Relaxed structures: In0.1875Al0.125Ga0.6875As/Al0.5Ga0.5As on GaAs(001)

Each layer is strained to the substrate's lattice, and an alloy is one quasirandom cell.

A superlattice of the two layers (Al14As48Ga29In5), relaxed in r2SCAN:
96
Lattice="7.9917 0 0 0 7.9917 0 0 0 34.4292" pbc="T T T"
Ga 7.99 3.997 0.731
In 3.997 0.001 0.776
In 7.99 0 0.768
Ga 3.997 3.998 0.771
As 1.975 3.998 2.183
As 6.016 3.996 2.185
As 1.994 0.001 2.395
As 5.997 0.002 2.396
Ga 1.976 2.055 3.691
Ga 6.015 2.054 3.694
Ga 1.975 5.94 3.692
Ga 6.013 5.94 3.691
As 0 2.009 5.15
As 3.995 2.105 5.057
As 3.995 5.891 5.056
As 7.989 5.983 5.147
In 3.994 0.001 6.572
Ga 0 3.998 6.563
Ga 3.996 3.999 6.559
Al -0.001 7.99 6.583
As 1.999 3.988 7.969
As 5.994 3.996 7.969
As 6.086 0.001 8.107
As 1.901 7.989 8.109
Al 1.983 2.042 9.447
Ga 1.983 5.936 9.444
Ga 6.008 5.942 9.447
Ga 6.009 2.05 9.451
As 3.993 2.091 10.833
As 3.996 5.906 10.835
As 0.003 2.111 10.869
As 0 5.886 10.87
In 3.997 0.003 12.367
In 7.991 0.002 12.372
Ga 3.998 3.998 12.355
Ga 7.99 3.998 12.397
As 2.009 3.997 13.81
As 5.983 3.999 13.812
As 2 0.003 13.992
As 5.992 0.002 13.993
Ga 2.001 2.044 15.306
Ga 5.99 2.044 15.305
Ga 2.002 5.951 15.304
Ga 5.99 5.951 15.306
As 3.997 2.026 16.722
As 7.991 2.025 16.716
As 0.001 5.969 16.714
As 3.996 5.969 16.721
Ga 3.997 0 18.11
Ga 0 3.998 18.148
Al 0.002 7.991 18.103
Ga 3.996 3.998 18.155
As 1.995 0.001 19.529
As 5.998 0.004 19.527
As 1.997 3.996 19.562
As 5.995 3.992 19.56
Al 1.999 1.993 20.957
Al 5.993 1.992 20.962
Al 1.999 6 20.953
Ga 5.992 5.998 20.953
As 0.001 1.994 22.372
As 3.995 1.993 22.373
As 0.002 5.998 22.37
As 3.995 6 22.371
Al 0 3.998 23.78
Ga 3.998 3.999 23.788
Al -0.001 7.99 23.786
Al 3.997 7.991 23.791
As 1.997 0 25.194
As 5.995 0 25.195
As 1.995 3.994 25.201
As 5.998 3.995 25.202
Al 1.997 1.992 26.612
Ga 5.993 1.994 26.617
Ga 1.998 5.997 26.613
Ga 5.994 5.997 26.614
As 0.002 1.983 28.028
As 3.994 1.986 28.024
As 0 6.006 28.028
As 3.996 6.003 28.025
Ga 3.998 3.996 29.413
Ga 7.991 3.996 29.413
Ga 3.998 7.99 29.459
Al 7.991 7.991 29.466
As 2 3.994 30.817
As 5.993 3.987 30.817
As 2 0 30.89
As 5.992 7.989 30.891
Al 2.004 2.031 32.266
Al 5.988 2.026 32.272
Al 2.004 5.96 32.261
Ga 5.989 5.953 32.263
As 0 2.084 33.656
As 3.995 2.093 33.676
As 0.003 5.91 33.657
As 3.994 5.902 33.676
